Relaxed point defects in SmNi4Sn2 (I4/mcm)

Each is one defect in a periodic cell, named by the atoms that it adds and removes. Nearby atoms may have rearranged, and its site needn't be the most stable one. Unless it was free, the lattice is the bulk crystal's, which may come from another functional.

One interstitial C atom (CNi8Sm2Sn4), relaxed in r2SCAN with the lattice free:
15
Lattice="7.574 -7.7008 0 15.2873 -7.5604 -0.0001 11.3611 -11.5511 3.8908" pbc="T T T"
Sn 14.126 -10.129 0.005
Sn 10.199 -8.961 0.005
Sn 12.678 -6.537 0.005
Sn 8.881 -5.088 0.005
C 5.315 -4.397 0.005
Ni 18 -14.371 1.296
Ni 14.128 -12.657 1.281
Ni 16.383 -10.431 1.267
Ni 12.458 -8.738 1.319
Sm 11.408 -11.584 1.881
Sm 7.621 -7.734 2.019
Ni 21.787 -18.221 2.604
Ni 17.915 -16.508 2.619
Ni 20.17 -14.282 2.633
Ni 16.245 -12.588 2.581
